Relaxed structures: F-43m ZnS(110) on Pnma CaSc2O4(001)

3 cells of ZnS(110) on 2 of CaSc2O4(001), with [1-1-2] along [010]; the film is strained by +1.3% and −4.5% in the plane and +1.7% along its normal. The learned potential PET-MAD placed the film on the substrate, for up to three pairs of terminations. DFT then relaxed up to 6 Å on each side of the interface, with the rest of the substrate held and the rest of the film rigid, and the same atoms of each slab alone.

The interface (16 Ca, 64 O, 30 S, 32 Sc and 30 Zn atoms), relaxed in r2SCAN+rVV10:
172
Lattice="6.2789 0 0 0 9.4215 0 0 0 53.76" pbc="T T F"
O 2.358 0.22 6.689
O 5.497 0.22 6.689
O 0.786 6.764 7.27
O 3.925 6.764 7.27
Ca 2.357 2.308 7.445
Ca 5.496 2.308 7.445
Sc 0.788 8.822 7.601
Sc 3.927 8.822 7.601
Sc 2.356 5.635 7.747
Sc 5.495 5.635 7.747
O 0.786 4.053 7.799
O 3.926 4.053 7.799
O 0.786 1.339 8.794
O 3.926 1.339 8.794
O 2.355 8.338 9.219
O 5.494 8.338 9.219
O 2.356 5.462 9.739
O 5.495 5.462 9.739
Sc 2.356 0.749 10.142
Sc 5.496 0.749 10.142
Sc 0.787 4.044 10.149
Sc 3.926 4.044 10.149
Ca 0.785 7.195 10.534
Ca 3.925 7.195 10.534
O 2.355 2.816 10.828
O 5.495 2.816 10.828
O 0.786 0.238 11.353
O 3.926 0.238 11.353
O 0.785 4.907 12.041
O 3.924 4.907 12.041
O 2.355 7.46 12.524
O 5.494 7.46 12.524
Ca 0.785 2.409 12.74
Ca 3.924 2.409 12.74
Sc 0.785 8.754 13.194
Sc 3.924 8.754 13.194
Sc 2.355 5.465 13.251
Sc 5.494 5.465 13.251
O 2.355 0.754 13.595
O 5.494 0.754 13.595
O 2.355 3.539 14.178
O 5.494 3.539 14.178
O 0.785 5.883 14.701
O 3.924 5.883 14.701
O 0.785 8.667 15.284
O 3.924 8.667 15.284
Sc 0.785 3.957 15.628
Sc 3.924 3.957 15.628
Sc 2.355 0.668 15.685
Sc 5.494 0.668 15.685
Ca 2.355 7.013 16.139
Ca 5.494 7.013 16.139
O 0.785 1.962 16.355
O 3.924 1.962 16.355
O 2.355 4.515 16.838
O 5.494 4.515 16.838
O 2.355 9.226 17.593
O 5.494 9.226 17.593
O 0.785 6.673 18.075
O 3.924 6.673 18.075
Ca 2.355 2.302 18.291
Ca 5.494 2.302 18.291
Sc 2.355 5.378 18.746
Sc 5.494 5.378 18.746
Sc 0.785 8.667 18.802
Sc 3.924 8.667 18.802
O 0.785 3.956 19.147
O 3.924 3.956 19.147
O 0.785 1.172 19.73
O 3.924 1.172 19.73
O 2.355 8.25 20.252
O 5.494 8.25 20.252
O 2.355 5.465 20.836
O 5.494 5.465 20.836
Sc 2.355 0.754 21.18
Sc 5.494 0.754 21.18
Sc 0.785 4.043 21.236
Sc 3.924 4.043 21.236
Ca 0.785 7.119 21.691
Ca 3.924 7.119 21.691
O 2.355 2.749 21.907
O 5.494 2.749 21.907
O 0.785 0.196 22.389
O 3.924 0.196 22.389
O 0.771 4.967 23.086
O 3.929 4.957 23.092
O 2.354 7.507 23.593
O 5.497 7.494 23.661
Ca 0.788 2.438 23.867
Ca 3.913 2.42 23.887
Sc 2.346 5.49 24.291
Sc 5.489 5.461 24.276
Sc 0.802 8.765 24.284
Sc 3.914 8.751 24.292
O 2.353 0.73 24.683
O 5.503 0.751 24.657
O 2.325 3.64 25.2
O 5.504 3.622 25.2
O 0.843 5.95 25.733
O 3.863 5.96 25.702
O 0.793 8.703 26.503
O 3.948 8.684 26.497
Sc 2.354 0.779 26.743
Sc 5.49 0.844 26.65
Sc 0.759 4.006 26.738
Sc 3.903 4.015 26.667
O 3.916 2.006 26.882
Ca 5.53 7.038 26.958
O 0.781 1.994 27.052
Ca 2.356 6.956 27.181
O 5.425 4.943 27.674
O 2.36 4.39 27.975
S 2.712 0.478 29.455
Zn 2.708 3.081 29.464
S 0.732 6.787 29.546
Zn 5.27 5.219 29.641
S 4.971 3.01 29.747
Zn 0.857 8.936 30.167
S 3.913 6.553 31.29
Zn 3.724 8.914 31.36
S 1.69 3.512 31.514
Zn 1.744 5.819 31.486
S 5.83 0.319 31.746
Zn 5.839 2.639 31.747
S 2.784 0.301 33.394
Zn 2.701 2.643 33.419
Zn 4.776 5.867 33.372
S 0.7 6.573 33.429
S 4.81 3.54 33.553
Zn 0.668 8.862 33.554
S 5.907 0.329 35.383
Zn 5.857 2.654 35.384
S 1.721 3.47 35.383
Zn 1.671 5.794 35.384
S 3.814 6.61 35.383
Zn 3.764 8.935 35.384
S 2.768 0.329 37.313
Zn 2.717 2.654 37.314
S 4.861 3.47 37.313
Zn 4.81 5.794 37.314
S 0.675 6.61 37.313
Zn 0.624 8.935 37.314
S 5.907 0.329 39.243
Zn 5.857 2.654 39.245
S 1.721 3.47 39.243
Zn 1.671 5.794 39.245
S 3.814 6.61 39.243
Zn 3.764 8.935 39.245
S 2.768 0.329 41.174
Zn 2.717 2.654 41.175
S 4.861 3.47 41.174
Zn 4.81 5.794 41.175
S 0.675 6.61 41.174
Zn 0.624 8.935 41.175
S 5.921 0.318 43.123
Zn 5.863 2.643 43.074
S 1.735 3.458 43.123
Zn 1.677 5.784 43.074
S 3.828 6.599 43.123
Zn 3.769 8.924 43.074
S 2.768 0.336 45.001
S 4.861 3.476 45.001
S 0.675 6.617 45.001
Zn 2.711 2.669 45.116
Zn 4.804 5.81 45.116
Zn 0.618 8.95 45.116
Zn 6.146 2.408 46.528
Zn 1.96 5.548 46.528
Zn 4.053 8.689 46.528
S 5.977 0.253 47.101
S 1.791 3.393 47.101
S 3.884 6.534 47.101

The strained slab of F-43m ZnS(110) alone (30 S and 30 Zn atoms), relaxed in r2SCAN+rVV10:
60
Lattice="6.2789 0 0 0 9.4215 0 0 0 30.72" pbc="T T F"
S 2.837 0.252 6.537
S 4.93 3.392 6.536
S 0.744 6.533 6.536
Zn 3.007 2.407 7.11
Zn 5.1 5.547 7.11
Zn 0.914 8.688 7.109
Zn 5.848 2.667 8.522
Zn 1.662 5.808 8.524
Zn 3.754 8.949 8.524
S 5.905 0.333 8.639
S 1.72 3.474 8.639
S 3.812 6.614 8.64
S 2.777 0.316 10.519
S 4.872 3.455 10.518
S 0.684 6.596 10.518
Zn 2.721 2.641 10.565
Zn 4.813 5.781 10.564
Zn 0.627 8.922 10.565
S 5.902 0.33 12.466
Zn 5.852 2.655 12.467
S 1.716 3.471 12.466
Zn 1.666 5.795 12.467
S 3.809 6.611 12.466
Zn 3.759 8.936 12.467
S 2.762 0.33 14.396
Zn 2.712 2.655 14.398
S 4.855 3.471 14.396
Zn 4.805 5.795 14.398
S 0.67 6.611 14.396
Zn 0.619 8.936 14.398
S 5.902 0.33 16.327
Zn 5.852 2.655 16.328
S 1.716 3.471 16.327
Zn 1.666 5.795 16.328
S 3.809 6.611 16.327
Zn 3.759 8.936 16.328
S 2.762 0.33 18.257
Zn 2.712 2.655 18.258
S 4.855 3.471 18.257
Zn 4.805 5.795 18.258
S 0.67 6.611 18.257
Zn 0.619 8.936 18.258
S 5.915 0.319 20.207
Zn 5.857 2.644 20.157
S 1.73 3.46 20.207
Zn 1.671 5.785 20.157
S 3.822 6.6 20.207
Zn 3.764 8.925 20.157
S 2.763 0.337 22.084
S 4.855 3.477 22.084
S 0.67 6.618 22.084
Zn 2.705 2.671 22.199
Zn 4.798 5.811 22.199
Zn 0.613 8.951 22.199
Zn 6.141 2.409 23.611
Zn 1.955 5.549 23.611
Zn 4.048 8.69 23.611
S 5.972 0.254 24.184
S 1.786 3.394 24.184
S 3.879 6.535 24.184
